Relaxed structures from a DFT study of an O vacancy holding one H in amorphous In-Ga-Zn oxide (In:Ga:Zn = 1:4:1)

They can include metastable forms and reference structures, such as a clean host or a free molecule. Learned potentials proposed many of the starting structures, and made any amorphous part.

A periodic cell (Ga48HIn12O101Zn12, charge +1), relaxed in r2SCAN:
174
Lattice="12.8583 0 0 0 12.8583 0 0 0 12.8583" pbc="T T T"
Ga 11.524 8.173 0.015
O 2.465 10.925 0.031
Ga 9.268 5.615 0.08
Ga 6.151 10.112 0.081
H 10.063 9.049 0.227
In 1.728 0.048 0.291
Ga 9.621 2.461 0.253
Ga 6.591 6.618 0.459
Ga 3.715 5.199 0.62
O 7.449 11.426 0.586
O 6.02 1.137 0.715
O 10.807 6.489 0.653
O 11.184 1.673 0.802
Zn 11.6 12.529 0.839
O 6.677 8.437 0.876
O 4.207 3.386 0.987
O 1.499 2.135 1.225
Ga 5.055 12.402 1.292
O 8.072 5.689 1.48
Zn 6.856 4.148 1.62
Ga 9.021 11.379 1.587
O 8.566 2.742 1.748
O 1.976 8.819 1.672
O 5.136 10.524 1.669
O 3.436 0.395 1.753
O 5.462 5.768 1.756
O 0.459 12.226 1.794
Ga 3.154 2.289 1.997
In 12.529 2.769 1.969
O 11.752 8.765 1.989
O 2.944 5.779 2.31
Zn 3.517 9.715 2.263
Zn 7.064 1.454 2.394
Ga 11.262 6.019 2.371
O 11.001 4.198 2.516
O 10.582 11.966 2.498
Ga 0.544 8.188 2.607
O 8.794 9.762 2.604
O 0.162 6.365 2.788
In 6.771 8.914 2.873
O 8.227 12.752 3.004
Ga 10.327 8.898 3.149
O 6.412 3.085 3.176
Ga 9.37 3.542 3.171
Ga 4.489 6.478 3.164
O 5.627 12.818 3.204
O 10.124 7.047 3.444
Ga 1.569 5.4 3.535
O 4.591 8.321 3.45
Ga 0.331 12.852 3.455
O 11.924 1.342 3.55
O 0.873 3.694 3.626
Ga 10.02 0.437 3.664
O 3.64 2.495 3.801
In 3.722 0.076 4.038
O 3.367 10.75 4.067
Ga 6.981 11.956 4.129
Ga 5.14 3.549 4.323
O 7.145 7.402 4.271
O 0.71 8.755 4.304
O 1.775 0.596 4.413
O 9.609 2.123 4.377
O 8.566 4.597 4.384
Ga 8.672 6.373 4.366
O 6.361 10.234 4.476
O 4.753 5.337 4.585
Zn 1.55 10.41 4.683
O 12.841 11.635 4.834
Zn 1.797 2.54 4.852
O 10.604 9.349 5.001
Ga 4.617 9.626 5.016
Zn 11.713 2.53 5.092
O 2.171 6.232 5.077
O 10.004 12.345 5.303
Ga 11.233 10.993 5.458
O 11.014 4.08 5.908
O 7.257 12.484 5.893
O 4.523 0.518 5.958
Zn 9.198 3.257 6
O 8.986 7.094 6.112
In 1.113 7.781 6.116
O 5.387 3.177 6.176
O 12.036 7.008 6.33
O 4.728 8.177 6.292
In 3.888 6.114 6.391
In 7.008 7.726 6.401
Ga 10.515 8.04 6.402
O 12.607 1.675 6.526
O 1.754 9.8 6.512
O 2.33 2.618 6.66
O 4.557 10.72 6.665
Ga 4.007 2.038 6.84
Ga 5.652 12.205 6.808
Ga 8.915 12.744 6.778
In 0.428 12.683 6.879
Ga 11.786 5.263 7.01
O 8.148 4.298 7.185
O 5.973 6.048 7.16
O 11.815 11.227 7.213
Ga 6.348 4.225 7.349
O 9.295 1.56 7.391
O 0.605 4.866 7.608
Ga 2.865 10.753 7.563
O 2.324 7.16 7.732
O 2.26 12.449 7.73
O 6.671 9.19 7.943
O 9.093 11.337 7.964
In 0.639 2.8 8.107
O 3.671 4.827 8.059
O 10.488 8.737 8.096
Ga 4.884 8.751 8.142
O 10.643 5.808 8.363
Ga 10.704 10.511 8.479
O 6.281 12.366 8.505
O 4.434 1.928 8.617
Ga 9.005 5.057 8.633
Ga 2.005 5.423 8.707
O 3.4 9.576 8.898
Ga 10.047 2.18 8.956
O 11.587 3.147 9.068
O 0.514 0.919 9.188
O 6.015 4.127 9.243
O 8.039 6.521 9.207
In 7.509 10.708 9.223
Zn 6.133 6.101 9.276
O 0.306 8.702 9.285
Ga 4.102 3.597 9.438
Ga 2.036 8.24 9.432
In 11.682 7.326 9.461
O 4.856 7.446 9.496
Ga 5.27 0.607 9.624
O 2.048 3.614 9.605
Ga 2.092 0.059 9.733
O 8.922 3.503 9.683
O 3.876 12.32 9.819
O 2.189 6.495 10.228
O 10.991 10.896 10.235
O 1.498 11.211 10.194
O 10.618 0.953 10.273
O 12.464 5.712 10.623
Ga 8.617 7.597 10.598
O 8.251 9.376 10.635
Zn 7.342 3.303 10.733
O 7.932 12.126 10.707
Ga 12.427 1.286 10.791
O 6.157 1.493 10.949
Zn 11.519 4.084 10.874
O 10.436 7.78 11.039
Ga 12.719 11 10.959
O 3.984 3.257 11.246
Ga 4.34 7.792 11.248
In 3.64 10.775 11.176
O 2.691 8.725 11.324
Ga 9.568 12.727 11.317
O 2.244 1.127 11.389
Ga 2.002 3.073 11.469
O 5.287 9.395 11.456
O 0.083 2.858 11.578
Ga 1.042 6.089 11.684
Zn 9.852 9.905 11.656
O 7.936 6.521 11.933
O 12.654 12.663 11.909
Ga 6.96 0.112 12.149
O 9.987 4.058 12.233
O 8.614 1.189 12.261
O 4.771 6.413 12.342
O 12.618 9.794 12.324
O 5.277 11.894 12.274
Ga 5.283 2.603 12.435
O 6.681 3.796 12.473
O 2.076 4.776 12.517
O 10.054 11.621 12.745
O 0.482 7.466 12.761
Ga 1.487 9.217 12.769

A periodic cell (Ga48HIn12O101Zn12, charge +1), relaxed in HSE06:
174
Lattice="12.8583 0 0 0 12.8583 0 0 0 12.8583" pbc="T T T"
Ga 11.533 8.166 0.011
Ga 9.262 5.631 0.08
Ga 6.134 10.123 0.109
H 10.077 9.053 0.225
In 1.712 0.062 0.297
Ga 9.618 2.478 0.256
Ga 6.587 6.637 0.471
Ga 3.714 5.203 0.619
O 7.446 11.426 0.592
O 6.016 1.14 0.712
O 10.8 6.497 0.662
O 11.183 1.707 0.811
Zn 11.583 12.566 0.84
O 6.66 8.451 0.909
O 4.193 3.386 0.974
O 1.488 2.143 1.239
Ga 5.041 12.415 1.286
O 8.061 5.701 1.471
Zn 6.855 4.155 1.609
Ga 9.018 11.375 1.584
O 3.43 0.406 1.74
O 1.974 8.834 1.658
O 5.106 10.548 1.663
O 8.571 2.756 1.752
O 5.458 5.773 1.755
O 0.44 12.252 1.79
Ga 3.147 2.291 1.997
In 12.53 2.766 2
O 11.758 8.76 1.991
O 2.945 5.784 2.308
Zn 3.521 9.697 2.292
Zn 7.058 1.466 2.391
Ga 11.271 6.024 2.372
O 11.011 4.206 2.521
O 10.558 11.988 2.49
Ga 0.553 8.192 2.6
O 8.807 9.758 2.602
O 0.169 6.371 2.781
In 6.796 8.906 2.895
O 8.211 12.759 3.018
Ga 10.339 8.897 3.149
O 6.418 3.099 3.177
Ga 9.383 3.547 3.171
Ga 4.488 6.475 3.162
O 5.612 12.825 3.205
O 10.131 7.051 3.446
Ga 1.57 5.403 3.532
O 4.606 8.314 3.457
Ga 0.326 12.855 3.46
O 11.919 1.34 3.56
O 0.882 3.701 3.628
Ga 9.999 0.438 3.669
O 3.65 2.511 3.789
In 3.723 0.061 4.036
O 3.365 10.741 4.085
Ga 6.963 11.969 4.131
O 1.797 0.613 4.347
Ga 5.142 3.555 4.318
O 7.167 7.416 4.295
O 0.743 8.739 4.298
O 9.61 2.127 4.374
O 8.59 4.611 4.381
Ga 8.688 6.382 4.38
O 6.356 10.243 4.457
O 4.753 5.342 4.586
Zn 1.54 10.406 4.708
Zn 1.816 2.533 4.844
O 12.852 11.651 4.85
O 10.63 9.357 4.996
Ga 4.627 9.621 5.018
Zn 11.693 2.495 5.124
O 2.177 6.223 5.076
O 9.999 12.342 5.304
Ga 11.243 11.007 5.454
O 11.019 4.061 5.935
O 7.248 12.472 5.901
O 4.521 0.51 5.955
Zn 9.19 3.275 5.993
O 8.995 7.114 6.116
In 1.119 7.764 6.11
O 5.391 3.178 6.17
O 12.042 7 6.319
O 4.741 8.175 6.293
In 3.893 6.116 6.386
In 7.018 7.72 6.418
Ga 10.533 8.048 6.396
O 12.644 1.662 6.531
O 1.747 9.77 6.521
O 2.342 2.618 6.657
O 4.553 10.714 6.662
Ga 4.016 2.037 6.83
Ga 5.642 12.197 6.812
Ga 8.909 12.736 6.778
Ga 11.788 5.265 7.009
In 0.395 12.678 6.979
O 8.138 4.296 7.193
O 5.977 6.052 7.162
O 11.794 11.23 7.216
Ga 6.34 4.228 7.349
O 9.301 1.545 7.393
O 0.6 4.862 7.623
Ga 2.859 10.73 7.555
O 2.345 7.142 7.711
O 2.249 12.418 7.737
O 6.671 9.188 7.941
O 9.086 11.333 7.967
In 0.65 2.804 8.101
O 3.684 4.823 8.051
Ga 4.889 8.74 8.141
O 10.497 8.732 8.087
O 10.649 5.796 8.368
Ga 10.693 10.499 8.481
O 6.258 12.342 8.513
O 4.45 1.918 8.604
Ga 9.007 5.052 8.634
Ga 2.02 5.42 8.692
O 3.401 9.559 8.887
Ga 10.047 2.173 8.954
O 11.603 3.109 9.083
O 0.519 0.909 9.172
O 6.01 4.122 9.235
O 8.044 6.503 9.228
O 0.312 8.646 9.232
In 7.511 10.711 9.222
Zn 6.135 6.096 9.278
Ga 4.102 3.581 9.427
Ga 2.041 8.229 9.418
In 11.679 7.312 9.469
O 4.874 7.455 9.511
Ga 5.263 0.598 9.627
O 2.058 3.607 9.589
O 8.925 3.494 9.673
Ga 2.084 0.041 9.75
O 3.866 12.321 9.844
O 2.187 6.491 10.21
O 10.999 10.887 10.226
O 1.473 11.202 10.183
O 10.61 0.942 10.269
O 12.461 5.716 10.636
Ga 8.62 7.601 10.598
O 8.264 9.378 10.608
Zn 7.334 3.281 10.718
O 7.928 12.124 10.713
Ga 12.421 1.293 10.767
O 6.153 1.482 10.945
Zn 11.527 4.084 10.88
O 10.436 7.772 11.034
Ga 12.71 11.019 10.976
O 3.981 3.227 11.23
In 3.642 10.778 11.191
Ga 4.34 7.803 11.253
O 2.69 8.726 11.315
Ga 9.555 12.739 11.324
O 2.22 1.121 11.389
Ga 2.003 3.07 11.453
O 5.272 9.404 11.487
O 0.091 2.853 11.556
Zn 9.859 9.912 11.644
Ga 1.051 6.092 11.673
O 7.933 6.554 11.949
O 12.642 12.679 11.9
Ga 6.955 0.111 12.152
O 9.973 4.073 12.232
O 8.612 1.2 12.265
O 12.618 9.781 12.306
O 5.28 11.901 12.278
Ga 5.28 2.605 12.432
O 4.765 6.431 12.356
O 6.676 3.79 12.462
O 2.091 4.78 12.493
O 10.046 11.629 12.741
O 0.489 7.465 12.752
Ga 1.486 9.222 12.757
O 2.434 10.945 12.857
